Relaxed structures: amorphous SiO2/HfO2 with an oxide layer of 75% Rb and 25% La

Each slab has the added oxide between SiO2 below and HfO2 above. Learned potentials melted, quenched and relaxed it. DFT then relaxed only its middle, for up to 12 steps.

A slab (Hf24La2O102Rb6Si24), relaxed in r2SCAN:
158
Lattice="10.5 0 0 0 10.5 0 0 0 29" pbc="T T F"
O 8.537 1.519 5.146
O 7.318 6.586 5.248
O 7.627 9.33 5.182
O 8.149 4.062 5.421
O 9.685 7.836 5.378
O 0.241 3.421 5.489
O 1.026 5.926 5.652
Si 9.214 2.897 5.805
O 5.529 4.662 5.793
Si 8.112 7.9 5.812
Si 7.677 0.293 5.877
O 2.837 4.144 6.04
Si 7.079 5.138 5.983
Si 0.442 7.311 6.231
O 6.146 0.677 6.31
Si 1.261 4.443 6.29
O 1.574 8.473 6.497
Si 4.309 4.074 6.719
O 4.557 2.524 7.031
O 8.451 0.153 7.295
O 9.367 2.627 7.403
O 7.882 7.853 7.433
Si 5.653 1.527 7.63
O 7.405 5.312 7.574
O 10.353 6.924 7.682
O 3.285 7.091 7.795
O 0.984 4.418 7.91
Si 2.449 8.462 7.88
Si 8.473 1.536 8.163
O 7.002 2.208 8.233
O 4.376 4.827 8.153
O 3.362 9.729 8.228
Si 7.291 6.694 8.423
O 5.745 7.101 8.571
O 2.349 1.889 8.714
Si 4.351 6.326 8.729
O 4.917 0.96 8.954
Si 3.329 0.609 9.148
Si 1.615 3.353 9.121
Si 10.497 7.701 9.145
O 1.461 8.358 9.162
O 9.513 8.93 9.529
O 8.755 0.967 9.674
O 7.875 6.513 9.886
O 0.312 2.967 9.992
O 3.654 6.513 10.119
O 2.615 4.111 10.165
O 10.376 6.623 10.36
Si 8.872 10.051 10.518
O 3.078 0.192 10.681
Si 8.965 6.086 10.995
O 7.416 9.427 10.956
O 9.016 4.487 11.13
Si 10.318 3.553 11.419
O 5.519 7.47 11.52
Si 3.965 7.009 11.587
Rb 6.308 2.23 11.717
Si 2.607 4.307 11.821
O 9.772 10.342 11.834
O 3.169 8.359 12.039
Si 6.314 8.836 11.995
O 0.985 4.468 12.128
Si 3.543 9.991 12.09
O 5.187 9.995 12.131
O 9.874 2.419 12.41
O 3.353 5.707 12.373
O 8.711 6.77 12.425
O 3.217 3.019 12.506
Rb 0.626 7.995 12.919
Si 9.504 0.962 13.093
O 2.897 0.157 13.361
O 6.893 8.303 13.412
O 7.986 0.96 13.476
O 6.654 5.484 13.499
Si 7.566 6.772 13.669
O 0.102 0.86 14.275
O 5.252 1.765 14.444
Hf 3.402 2.049 14.37
Rb 4.139 7.547 14.978
O 8.223 6.947 15.125
O 3.634 3.835 15.202
La 6.06 3.846 15.246
Rb 10.497 3.913 15.169
O 10.481 8.782 15.297
Rb 7.083 10.206 15.655
O 1.651 6.107 15.903
Hf 0.955 10.471 15.896
O 2.546 1.317 16.109
O 5.749 5.818 16.312
O 2.268 8.973 16.446
O 8.054 4.355 16.58
Hf 0.684 7.564 16.642
Hf 7.52 6.367 16.964
La 3.197 4.894 17.34
O 10.379 0 17.52
O 4.61 10.177 17.538
O 4.985 3.003 17.595
O 9.633 6.638 17.731
O 10.349 3.342 17.867
Hf 3.709 1.411 18.032
O 4.062 6.983 17.985
O 6.818 7.742 18.206
Hf 3.355 8.844 18.32
Hf 8.563 3.915 18.462
O 2.457 2.901 18.563
O 1.375 8.044 18.619
O 6.968 5.204 18.897
O 2.355 0.065 19.006
O 7.448 2.468 19.055
O 1.553 5.343 19.19
Rb 7.092 10.238 19.304
Hf 5.52 6.796 19.413
Hf 0.418 10.274 19.442
Hf 5.705 3.334 19.493
Hf 0.875 3.429 19.533
Hf 0.126 6.722 19.547
O 4.615 1.684 19.884
O 4.569 5.008 19.926
O 10.227 1.563 19.988
O 9.646 4.894 20.003
O 4.503 8.482 19.998
O 9.802 8.622 20.032
O 5.805 3.296 21.632
O 5.803 6.8 21.635
O 5.803 10.307 21.631
O 0.558 3.291 21.653
O 0.556 6.796 21.656
O 0.557 10.298 21.654
O 3.276 3.298 21.837
O 8.53 3.293 21.84
O 3.274 6.8 21.833
O 8.531 6.796 21.843
O 3.274 10.299 21.834
O 8.53 10.295 21.838
Hf 4.393 1.549 22.115
Hf 9.648 1.544 22.135
Hf 4.392 5.049 22.116
Hf 9.645 5.044 22.138
Hf 9.646 8.547 22.137
Hf 4.391 8.551 22.114
Hf 1.812 3.295 23.235
Hf 7.053 3.294 23.221
Hf 1.812 6.797 23.235
Hf 7.053 6.797 23.222
Hf 1.812 10.297 23.236
Hf 7.054 10.298 23.22
O 0.517 1.548 23.612
O 5.761 1.553 23.592
O 0.515 5.046 23.612
O 5.76 5.051 23.589
O 0.517 8.548 23.613
O 5.761 8.556 23.585
O 2.961 1.546 23.653
O 8.203 1.543 23.654
O 2.96 5.048 23.65
O 8.199 5.044 23.653
O 2.961 8.547 23.652
O 8.201 8.547 23.655

A slab (Hf24La2O102Rb6Si24), relaxed in r2SCAN:
158
Lattice="10.5 0 0 0 10.5 0 0 0 29" pbc="T T F"
O 0.289 7.352 5.116
O 8.168 8.371 5.115
O 5.524 9.154 5.246
O 7.539 0.433 5.274
O 8.546 5.795 5.324
O 2.95 8.216 5.321
O 7.878 3.098 5.65
Si 9.219 7.242 5.649
Si 7.068 9.426 5.716
O 3.415 0.221 5.976
O 9.895 1.526 6.043
O 10.325 4.081 6.021
Si 1.636 7.568 6.042
Si 4.06 9.236 5.975
Si 8.732 4.411 6.143
Si 8.265 1.59 6.151
O 1.94 2.366 6.17
Si 0.412 2.685 6.586
O 2.099 6.208 6.815
Si 2.875 1.327 7.02
O 1.203 8.597 7.232
O 9.375 7.399 7.266
O 7.112 9.356 7.348
O 4.313 8.902 7.527
O 7.849 1.303 7.73
O 4.19 2.051 7.666
O 8.316 4.594 7.686
Si 10.303 8.498 8.03
O 9.588 9.929 7.98
O 1.874 0.763 8.21
O 0.317 2.795 8.215
O 5.764 4.244 8.215
O 3.12 4.274 8.24
Si 2.657 5.803 8.29
Si 8.041 10.284 8.316
Si 4.426 3.384 8.569
O 3.954 6.67 8.746
Si 7.156 4.79 8.769
Si 3.927 8.282 8.991
Si 1.086 1.774 9.263
O 1.406 5.835 9.272
O 7.049 6.294 9.392
O 10.435 8.119 9.607
O 2.498 8.511 9.738
O 7.639 9.766 9.762
O 7.701 3.895 9.995
O 4.771 2.999 10.106
O 4.962 8.897 10.064
O 0.126 0.935 10.28
O 1.942 2.748 10.281
Si 1.215 8.085 10.642
O 7.783 1.52 10.785
La 10.368 5.098 10.777
Si 6.935 6.358 11.043
Si 7.675 10.498 11.184
Si 7.844 3.006 11.342
O 5.598 5.376 11.316
Si 5.164 3.828 11.445
Si 5.36 8.93 11.639
Si 0.018 0.118 11.69
O 8.348 6.009 11.678
O 1.113 6.851 11.658
O 1.058 9.387 11.671
Si 2.552 2.668 11.839
O 6.428 7.703 11.779
O 9.194 3.365 12.046
O 9.017 10.055 11.964
O 6.323 10.216 12.002
O 3.091 1.229 12.151
O 6.434 3.157 12.226
O 3.739 3.782 12.22
O 1.289 3.321 12.723
O 4.241 8.866 12.755
O 0.409 0.886 13.053
Rb 3.307 6.329 13.166
Si 0.757 2.271 13.93
La 2.607 10.217 13.902
Rb 8.465 4.895 14.212
O 9.915 2.621 14.747
O 2.053 1.919 14.779
Rb 5.23 2.21 14.888
O 2.274 8.115 14.943
Rb 6.348 8.541 15.107
O 6.354 4.598 15.835
Rb 10.132 7.742 15.814
O 7.215 0.553 16.179
Hf 8.937 1.507 16.209
O 3.679 10.204 16.168
O 10.359 0.066 16.298
Rb 3.35 4.685 16.675
Hf 3.034 8.293 16.701
O 4.721 7.374 17.073
O 8.497 3.173 17.271
Hf 7.17 4.769 17.542
O 1.775 6.92 17.519
O 8.438 6.31 17.589
O 1.821 1.53 17.916
O 5.181 1.876 17.919
Hf 3.659 0.509 18.114
Hf 0.358 0.048 18.245
Hf 6.806 0.11 18.242
O 8.91 0.884 18.185
O 7.583 8.84 18.406
O 2.227 9.398 18.378
O 5.362 5.18 18.513
O 5.04 9.596 18.641
O 10.312 8.743 18.9
Hf 5.211 7.188 19.067
O 10.454 3.678 19.265
O 3.266 3.898 19.317
Hf 8.707 7.412 19.264
Hf 8.81 2.579 19.407
O 7.125 3.701 19.414
Hf 1.514 7.55 19.367
Hf 1.67 2.771 19.539
Hf 5.114 3.154 19.538
O 3.435 6.851 19.845
O 0.112 1.18 19.948
O 7.022 1.164 19.909
O 10.465 6.44 19.92
O 6.97 6.637 19.942
O 3.502 1.374 19.955
O 1.732 2.484 21.556
O 5.228 2.48 21.554
O 8.731 2.478 21.554
O 1.724 7.732 21.55
O 5.231 7.729 21.552
O 8.733 7.729 21.552
O 1.729 5.205 21.745
O 5.231 5.204 21.746
O 8.731 5.2 21.741
O 1.731 10.457 21.747
O 5.23 10.454 21.744
O 8.731 10.453 21.743
Hf 3.481 1.074 22.038
Hf 6.981 1.071 22.037
Hf 10.481 1.073 22.037
Hf 3.48 6.321 22.034
Hf 6.982 6.32 22.035
Hf 10.479 6.323 22.034
Hf 1.73 3.738 23.139
Hf 5.23 3.736 23.137
Hf 8.73 3.736 23.136
Hf 1.729 8.986 23.134
Hf 5.23 8.986 23.134
Hf 8.731 8.985 23.135
O 3.481 2.446 23.511
O 6.98 2.445 23.506
O 10.481 2.446 23.51
O 3.476 7.696 23.501
O 6.982 7.695 23.504
O 10.48 7.694 23.508
O 3.48 4.888 23.564
O 6.982 4.887 23.564
O 10.478 4.887 23.563
O 3.481 10.136 23.564
O 6.979 10.136 23.563
O 10.479 10.137 23.564

A slab (Hf24La2O102Rb6Si24), relaxed in r2SCAN:
158
Lattice="10.5 0 0 0 10.5 0 0 0 29" pbc="T T F"
O 8.62 4.161 5.044
O 5.714 4.137 5.236
O 0.747 5.16 5.202
O 2.702 7.331 5.329
O 5.277 7.773 5.516
O 3.892 2.138 5.664
Si 7.195 4.681 5.714
O 7.341 6.293 5.653
O 3.81 9.864 5.841
Si 10.064 4.243 5.863
Si 2.022 5.938 5.919
O 3.202 4.806 5.952
Si 4.367 3.67 6.087
Si 3.845 8.242 6.083
O 0.061 2.708 6.213
O 7.486 8.92 6.302
Si 6.628 7.547 6.37
O 9.301 0.423 6.482
Si 3.911 0.792 6.622
Si 8.727 9.537 7.133
O 9.757 8.275 7.215
Si 9.943 1.676 7.337
O 7.202 4.192 7.252
O 9.688 4.899 7.315
O 1.394 6.51 7.301
O 2.667 0.768 7.632
O 5.21 1.019 7.618
O 4.679 3.568 7.676
O 3.847 7.892 7.688
O 6.277 7.185 7.936
Si 0.535 7.675 8.022
Si 8.517 4.153 8.172
O 8.979 2.593 8.288
O 1.433 8.998 8.265
O 0.371 0.977 8.468
Si 5.148 2.332 8.604
O 8.257 10.079 8.584
Si 1.675 0.043 8.669
Si 4.896 7.31 8.794
Rb 1.846 3.895 8.942
O 6.59 2.564 9.292
O 4.449 5.895 9.425
O 0.298 7.049 9.527
O 8.316 4.839 9.594
O 4.137 2.355 9.896
O 4.729 8.47 9.852
O 2.236 0.199 10.171
Si 8.005 9.726 10.206
O 6.979 8.529 10.587
O 7.198 0.515 10.807
Si 7.096 2.099 10.77
O 0.129 4.329 10.877
Si 9.072 4.297 10.947
Si 3.991 5.872 10.994
O 2.361 5.988 11.002
Si 1.101 7.018 10.951
O 9.403 9.633 10.983
O 8.481 2.784 11.21
O 1.818 8.422 11.245
Si 5.43 8.522 11.375
Si 4.366 2.808 11.497
Si 2.593 9.844 11.53
O 4.3 4.433 11.58
O 5.951 2.501 11.842
O 4.805 6.981 11.844
O 4.174 9.625 11.837
O 8.487 5.198 12.188
O 0.13 6.866 12.274
O 3.429 2.166 12.556
Rb 0.873 2.673 12.851
O 6.178 8.815 12.861
O 1.839 10.348 12.855
Si 9.378 6.176 13.093
La 10.17 9.629 13.098
O 8.481 7.471 13.477
Rb 5.283 0.685 13.876
Si 7.226 8.398 13.988
Rb 3.479 7.562 14.297
O 9.897 5.45 14.438
O 8.015 9.707 14.5
O 10.259 0.805 14.728
O 6.33 7.669 15.109
Rb 6.255 4.12 15.767
O 1.986 5.678 16.018
Rb 2.073 1.864 16.114
La 8.858 0.467 16.293
O 6.515 1.345 16.318
Hf 0.078 5.597 16.339
O 10.349 7.61 16.677
O 4.352 6.866 17.072
Hf 6.156 7.644 17.086
O 0.122 3.766 17.238
O 7.482 6.185 17.208
O 7.261 9.31 17.519
O 3.947 4.16 17.69
O 4.547 9.59 17.722
Hf 2.86 5.852 17.813
O 0.508 10.045 17.927
Hf 5.956 0.553 17.96
O 7.642 3.821 18.242
O 0.721 5.911 18.393
Hf 0.309 7.994 18.508
O 7.796 0.767 18.823
O 2.457 7.693 18.853
O 1.93 2.282 19.073
Hf 7.607 5.743 19.12
O 5.565 2.072 19.238
Hf 0.565 3.903 19.212
O 6.293 7.447 19.222
O 8.967 7.458 19.227
Hf 0.76 0.682 19.511
O 9.849 2.19 19.524
Hf 4.254 3.533 19.508
Hf 3.974 8.861 19.479
Hf 7.752 9.116 19.541
Hf 7.854 2.601 19.657
O 2.517 4.756 19.875
O 5.864 4.742 20
O 9.27 4.729 20.026
O 5.848 9.899 20.021
O 2.53 10.143 20.02
O 9.578 9.925 20.086
O 0.673 3.444 21.645
O 4.171 3.45 21.642
O 7.679 3.444 21.644
O 4.175 8.698 21.65
O 0.676 8.694 21.652
O 7.684 8.693 21.653
O 0.671 0.722 21.848
O 4.173 0.724 21.842
O 7.676 0.72 21.846
O 0.674 5.972 21.845
O 4.176 5.976 21.837
O 7.676 5.973 21.842
Hf 2.425 4.862 22.126
Hf 5.925 4.863 22.125
Hf 9.425 4.859 22.13
Hf 2.422 10.11 22.135
Hf 5.923 10.111 22.134
Hf 9.425 10.108 22.139
Hf 0.672 2.199 23.232
Hf 4.172 2.199 23.226
Hf 7.674 2.197 23.23
Hf 0.675 7.445 23.237
Hf 4.177 7.446 23.232
Hf 7.678 7.444 23.236
O 2.422 3.494 23.601
O 5.921 3.493 23.596
O 9.423 3.493 23.606
O 2.424 8.742 23.608
O 5.926 8.742 23.606
O 9.428 8.74 23.615
O 2.423 1.054 23.657
O 5.921 1.053 23.655
O 9.422 1.051 23.66
O 2.429 6.299 23.654
O 5.925 6.3 23.653
O 9.424 6.298 23.658

A slab (Hf24La2O102Rb6Si24), relaxed in r2SCAN:
158
Lattice="10.5 0 0 0 10.5 0 0 0 29" pbc="T T F"
O 6.755 5.609 5.125
O 3.919 6.022 5.116
O 9.316 6.219 5.133
O 10.026 8.776 5.132
O 8.464 3.611 5.3
O 1.366 6.71 5.298
O 8.96 0.891 5.514
Si 8.218 5.173 5.699
Si 10.4 7.28 5.7
O 2.693 2.35 5.812
Si 5.292 5.45 5.799
O 5.055 3.831 5.867
O 0.951 0.298 5.98
Si 9.948 10.167 5.982
Si 8.991 2.382 6.219
Si 2.692 6.386 6.15
O 4.995 1.237 6.507
Si 4.161 2.634 6.484
O 0.071 2.704 6.491
Si 1.38 1.749 6.578
O 3.12 7.67 7.044
O 5.299 9.043 7.118
O 2.547 5.173 7.243
O 5.401 6.365 7.166
O 8.339 5.241 7.318
O 10.437 7.407 7.331
O 9.418 9.768 7.481
Si 5.199 0.071 7.633
O 8.08 2.36 7.573
Si 4.609 7.704 7.701
O 3.86 3.095 8.006
O 1.715 1.569 8.141
O 6.625 0.3 8.341
Si 9.597 8.398 8.33
O 3.906 0.121 8.611
Si 3.162 4.442 8.571
O 8.208 7.57 8.6
Si 7.594 1.476 8.834
Si 8.342 5.941 8.759
Si 2.67 0.913 9.284
O 4.621 7.7 9.337
O 1.816 4.223 9.479
O 4.241 5.164 9.498
O 8.894 0.842 9.551
O 7.149 5.283 9.631
O 9.707 5.796 9.607
O 10.35 8.592 9.755
O 1.837 10.192 9.897
O 6.811 2.298 9.989
O 3.313 1.837 10.446
O 0.508 2.157 10.405
Si 4.322 6.488 10.404
Si 1.107 3.608 10.797
Si 0.762 9.462 10.807
Si 9.713 1.326 10.857
Si 6.908 5.365 11.234
Si 9.775 5.77 11.232
O 2.958 6.762 11.176
O 5.592 6.316 11.438
O 10.309 4.29 11.483
Si 7.107 2.37 11.601
O 10.208 10.453 11.557
O 8.73 2.172 11.796
O 8.272 6.072 11.838
O 0.316 6.718 11.947
O 2.168 3.567 12
O 6.77 3.938 11.969
O 1.597 8.752 11.982
Rb 4.295 9.615 12.046
Si 3.07 2.189 12.074
Si 1.85 7.167 12.358
O 6.492 1.214 12.511
O 2.248 0.978 12.679
O 4.386 2.625 12.855
Rb 8.087 9.391 13.046
O 2.335 6.8 13.774
Hf 5.421 1.591 14.344
O 9.398 0.453 14.808
La 1.163 0.897 14.823
Rb 3.331 4.372 14.931
O 5.698 10.204 14.978
O 3.668 1.285 15.14
Rb 9.04 3.447 15.415
O 6.352 2.707 15.647
O 1.223 2.933 15.96
O 2.1 9.622 16.069
Rb 6.528 6.066 16.373
Rb 1.315 6.737 16.395
Hf 4.103 10.208 16.432
La 8.074 10.244 16.537
O 6.617 8.561 17.142
O 9.886 8.924 17.32
O 4.775 4.318 17.485
O 2.59 1.033 17.649
O 5.115 0.968 17.671
O 10.398 4.527 17.733
O 4.012 8.572 17.691
O 10.44 1.121 17.774
Hf 6.191 2.85 17.775
Hf 1.054 2.863 17.919
O 7.783 1.569 18.048
Hf 1.254 9.964 17.977
O 7.563 4.232 18.183
O 1.301 8.104 18.695
O 2.718 6.064 18.897
O 8.065 6.874 18.946
Hf 6.477 8.325 19.041
O 2.669 3.071 19.177
Hf 9.152 4.862 19.232
Hf 9.684 8.131 19.209
Hf 3.848 1.096 19.306
Hf 3.973 4.688 19.263
O 8.047 9.628 19.264
Hf 9.113 1.015 19.389
Hf 3.229 7.983 19.397
O 2.616 10.012 19.618
O 5.277 2.806 19.714
O 10.095 2.891 19.725
O 5.173 6.647 19.729
O 5.249 9.819 19.846
O 10.472 10.026 19.821
O 10.392 6.338 19.88
O 3.959 1.164 21.44
O 9.21 1.169 21.438
O 3.963 4.665 21.441
O 9.213 4.67 21.439
O 3.965 8.17 21.443
O 9.217 8.162 21.441
O 1.234 1.164 21.634
O 6.484 1.165 21.637
O 1.238 4.665 21.636
O 6.488 4.666 21.634
O 1.243 8.164 21.634
O 6.49 8.163 21.636
Hf 0.12 2.915 21.921
Hf 5.37 2.916 21.924
Hf 0.122 6.415 21.924
Hf 5.374 6.414 21.925
Hf 0.123 9.913 21.921
Hf 5.371 9.913 21.925
Hf 2.706 1.163 23.023
Hf 7.955 1.165 23.022
Hf 2.706 4.662 23.024
Hf 7.957 4.665 23.024
Hf 2.709 8.163 23.026
Hf 7.96 8.164 23.024
O 3.997 2.914 23.393
O 9.247 2.917 23.39
O 4 6.412 23.394
O 9.251 6.415 23.396
O 1.558 9.913 23.45
O 4 9.915 23.398
O 9.249 9.917 23.389
O 1.557 2.912 23.45
O 6.807 2.917 23.451
O 1.559 6.415 23.454
O 6.81 6.414 23.453
O 6.809 9.913 23.451

A slab (Hf24La2O102Rb6Si24), relaxed in r2SCAN:
158
Lattice="10.5 0 0 0 10.5 0 0 0 30" pbc="T T F"
O 10.116 6.56 5.544
O 10.09 9.16 5.475
O 9.346 1.275 5.559
O 9.196 4.045 5.691
O 2.081 8.043 5.784
Si 0.441 7.893 6.056
O 7.469 5.895 6.225
Si 9.087 5.543 6.336
O 7.614 9.796 6.347
Si 9.2 10.285 6.251
O 4.703 9.292 6.375
O 5.853 1.203 6.541
Si 9.341 2.633 6.48
O 4.55 5.86 6.532
Si 3.198 8.731 6.856
Si 6.062 10.117 6.886
O 5.995 3.833 7.002
Si 6.083 5.442 6.998
O 0.166 2.857 7.382
Si 6.465 2.39 7.484
O 8.076 2.392 7.46
O 2.293 9.936 7.451
Si 3.392 6.002 7.733
O 0.282 7.858 7.698
O 10.027 10.475 7.656
O 3.461 2.335 7.806
O 1.754 5.787 7.799
O 9.614 5.577 7.912
O 3.493 7.612 8.009
O 6.267 6.156 8.441
Si 1.002 10.329 8.35
Si 0.398 6.431 8.508
O 6.15 9.936 8.503
O 3.85 4.76 8.702
O 1.461 1.271 8.932
Si 0.568 2.601 8.924
O 6.029 2.026 9.002
Si 3.235 3.298 8.973
O 1.614 3.646 9.562
Si 6.114 0.569 9.692
O 0.866 9.43 9.701
O 9.726 2.337 9.823
O 0.395 6.69 10.039
Si 6.44 5.841 10.056
O 6.976 4.297 10.323
O 7.648 0.467 10.379
O 3.986 3.005 10.412
Si 8.955 1.33 10.826
O 4.996 6.098 10.78
O 4.968 0.338 10.871
O 7.616 6.657 10.97
Si 0.882 9.873 11.231
O 10.113 0.396 11.544
Si 0.782 6.92 11.561
O 2.315 10.448 11.704
Si 7.286 3.612 11.761
O 2.3 6.415 11.771
O 8.373 2.41 11.909
Si 4.316 3.177 11.927
Si 3.943 6.132 12.066
O 0.629 8.471 12.056
Si 3.847 0.412 12.158
O 5.894 3.028 12.346
O 10.085 6.049 12.253
Rb 0.902 3.511 12.419
Si 8.436 6.257 12.394
Rb 6.442 8.853 12.465
O 3.789 4.556 12.589
O 3.547 1.967 12.665
O 7.862 4.753 12.764
O 4.487 7.077 13.162
O 4.365 10.171 13.437
O 8.216 7.219 13.626
Rb 2.584 8.416 14.329
Rb 5.67 4.419 14.966
O 0.385 5.828 15.535
La 9.176 7.195 15.897
Rb 5.529 0.527 15.999
O 4.613 6.488 15.983
Rb 1.672 0.766 16.229
La 2.345 5.732 16.532
O 3.397 3.645 16.743
O 6.66 8.346 16.662
O 0.077 8.743 16.657
Si 5.138 7.738 16.788
O 3.926 8.852 16.807
O 1.931 7.418 18.437
O 5.188 7.382 18.436
O 8.824 7.432 18.375
O 1.652 2.239 18.53
O 5.48 2.197 18.451
O 8.835 2.236 18.57
O 5.426 4.688 18.628
O 8.804 4.716 18.587
O 1.712 4.761 18.616
O 1.845 9.995 18.611
O 8.778 9.951 18.578
Hf 3.665 3.41 18.685
Hf 0.084 8.717 18.674
O 5.383 9.927 18.713
Hf 7.133 8.715 18.824
Hf 3.513 8.764 18.914
Hf 0.032 3.404 19.062
Hf 7.108 3.41 19.052
Hf 8.835 0.796 20.117
Hf 1.801 0.877 20.112
Hf 5.345 0.852 20.113
Hf 1.837 6.137 20.116
Hf 5.284 6.06 20.109
Hf 8.834 6.129 20.052
O 3.591 1.95 20.163
O 0.079 7.242 20.188
O 7.049 7.23 20.208
O 7.087 1.991 20.448
O 3.589 7.269 20.362
O 0.044 2.017 20.487
O 3.574 4.719 20.475
O 0.06 9.985 20.489
O 0.042 4.737 20.589
O 7.096 4.724 20.594
O 3.556 9.996 20.578
O 7.132 9.955 20.56
O 1.821 0.625 22.232
O 5.332 0.619 22.237
O 8.832 0.624 22.234
O 1.816 5.872 22.23
O 5.332 5.869 22.231
O 8.82 5.875 22.233
O 1.821 3.349 22.423
O 5.324 3.343 22.421
O 8.822 3.348 22.425
O 1.827 8.599 22.419
O 5.329 8.596 22.424
O 8.828 8.597 22.43
Hf 0.07 4.467 22.713
Hf 3.573 4.462 22.711
Hf 7.073 4.466 22.715
Hf 0.077 9.719 22.716
Hf 3.578 9.715 22.716
Hf 7.08 9.714 22.719
Hf 1.822 1.882 23.815
Hf 5.325 1.881 23.816
Hf 8.824 1.881 23.816
Hf 1.824 7.132 23.81
Hf 5.326 7.129 23.813
Hf 8.826 7.129 23.817
O 0.077 0.591 24.19
O 3.575 0.59 24.183
O 7.081 0.591 24.188
O 0.072 3.033 24.243
O 3.573 3.031 24.241
O 7.07 3.032 24.245
O 0.071 5.84 24.185
O 3.574 5.839 24.175
O 7.075 5.839 24.189
O 0.08 8.282 24.243
O 3.575 8.279 24.241
O 7.074 8.281 24.246

A slab (Hf24La2O102Rb6Si24), relaxed in r2SCAN:
158
Lattice="10.5 0 0 0 10.5 0 0 0 29" pbc="T T F"
O 8.869 8.301 5.067
O 10.175 5.834 5.188
O 0.759 0.532 5.324
O 6.502 7.397 5.314
O 6.655 10.052 5.317
O 0.396 3.266 5.37
O 6.299 2.237 5.453
O 8.28 4 5.468
O 0.887 8.255 5.629
Si 7.415 8.677 5.711
Si 10.03 7.358 5.755
Si 9.808 4.388 5.862
O 5.803 4.938 5.866
Si 6.811 3.659 6.06
Si 0.844 1.93 6.175
Si 6.358 0.833 6.298
Si 0.954 9.727 6.31
Si 6.037 6.415 6.509
O 2.39 1.992 6.738
O 4.859 0.7 7.014
O 2.43 9.941 6.978
O 7.738 0.859 7.197
O 4.779 7.23 7.151
O 9.678 7.114 7.318
O 10.159 9.803 7.332
Si 3.263 0.778 7.448
O 10.222 1.77 7.374
O 7.6 8.695 7.353
O 9.866 4.404 7.477
O 6.827 3.411 7.656
O 7.197 6.24 7.668
Si 9.21 0.554 7.844
Si 8.287 7.394 8.086
O 2.878 5.903 8.218
O 4.265 3.652 8.475
Si 3.914 7.117 8.494
O 1.539 3.826 8.786
Si 5.811 3.302 8.937
Si 10.434 4.029 8.932
O 3.235 8.515 8.891
Si 2.969 4.486 8.987
O 3.165 0.698 9.059
O 9.032 0.285 9.415
O 5.863 1.857 9.64
O 8.678 7.643 9.635
O 10.036 2.749 9.844
O 4.756 6.754 9.837
Si 3.597 9.805 9.807
O 9.857 5.237 9.874
O 5.196 9.874 10.037
O 6.186 4.385 10.056
O 0.786 8.194 10.536
O 3.178 4.814 10.594
Si 5.747 0.714 10.814
Si 9.723 7.932 10.87
Si 8.773 0.191 10.999
Si 3.977 6.158 11.122
O 2.788 9.69 11.191
O 7.236 0.419 11.356
Si 10.43 2.608 11.44
Si 9.242 5.287 11.39
O 9.138 9.239 11.599
Si 6.353 4.641 11.66
O 7.685 5.538 11.689
Si 1.907 8.443 11.716
O 2.914 7.138 11.81
O 9.612 1.263 11.869
O 1.42 2.588 11.917
O 9.817 6.699 11.949
O 4.817 0.973 12.065
O 9.672 3.924 12.131
O 5.085 5.632 12.164
La 3.715 2.943 12.576
O 6.249 3.383 12.573
O 1.327 8.765 13.161
Rb 7.578 1.578 14.03
Rb 0.82 4.45 14.285
O 3.325 3.082 14.559
Rb 4.699 10.089 14.817
Rb 1.298 1.249 15.078
Hf 1.09 8.313 15.131
O 9.519 2.759 15.293
O 1.664 6.585 15.357
Rb 4.294 5.861 15.538
Rb 8.126 6.495 15.857
O 9.867 8.866 15.996
O 2.421 9.365 16.08
O 5.939 8.33 16.531
Hf 9.375 2.709 17.156
O 8.585 0.863 17.542
O 8.071 4.201 17.55
O 0.836 2.722 17.685
O 4.265 0.06 17.837
O 0.743 0.199 17.906
Hf 9.652 9.294 17.921
O 3.925 4.862 18.092
O 0.55 5.392 18.067
Hf 2.46 9.528 18.122
O 9.079 7.239 18.218
Hf 5.59 9.013 18.248
Hf 2.037 4.255 18.416
O 0.937 8.249 18.506
O 3.719 7.947 18.565
O 7.686 9.304 18.73
O 6.577 2.411 19.179
Hf 7.739 4.029 19.445
Hf 7.793 0.815 19.501
La 4.364 1.767 19.483
O 9.233 2.578 19.522
Hf 4.323 6.24 19.545
Hf 0.699 1.438 19.554
Hf 0.333 6.678 19.573
O 5.923 7.531 19.602
O 2.216 2.838 19.824
Hf 7.964 7.437 19.857
O 2.357 0.114 19.95
O 9.626 0.085 20.043
O 2.333 5.63 20.03
O 5.939 0 20.07
O 6.003 5.026 20.079
O 9.158 5.411 20.112
O 9.607 8.076 20.537
O 0.683 1.236 21.722
O 4.187 1.231 21.722
O 7.691 1.235 21.726
O 0.687 6.487 21.735
O 4.189 6.482 21.731
O 7.694 6.484 21.73
O 0.69 3.959 21.93
O 4.186 3.955 21.92
O 7.692 3.958 21.925
O 0.691 9.206 21.922
O 4.192 9.204 21.916
O 7.695 9.207 21.92
Hf 2.44 5.073 22.218
Hf 5.939 5.072 22.211
Hf 9.441 5.075 22.219
Hf 2.441 10.321 22.202
Hf 5.943 10.322 22.205
Hf 9.442 10.326 22.208
Hf 0.688 2.484 23.312
Hf 4.187 2.484 23.308
Hf 7.689 2.486 23.312
Hf 0.692 7.74 23.317
Hf 4.193 7.738 23.312
Hf 7.694 7.738 23.313
O 2.437 1.19 23.673
O 5.938 1.191 23.678
O 9.439 1.193 23.683
O 2.441 3.632 23.745
O 5.936 3.632 23.735
O 9.438 3.635 23.744
O 2.441 6.445 23.689
O 5.944 6.442 23.683
O 9.441 6.446 23.692
O 2.444 8.887 23.736
O 5.942 8.884 23.734
O 9.443 8.889 23.74
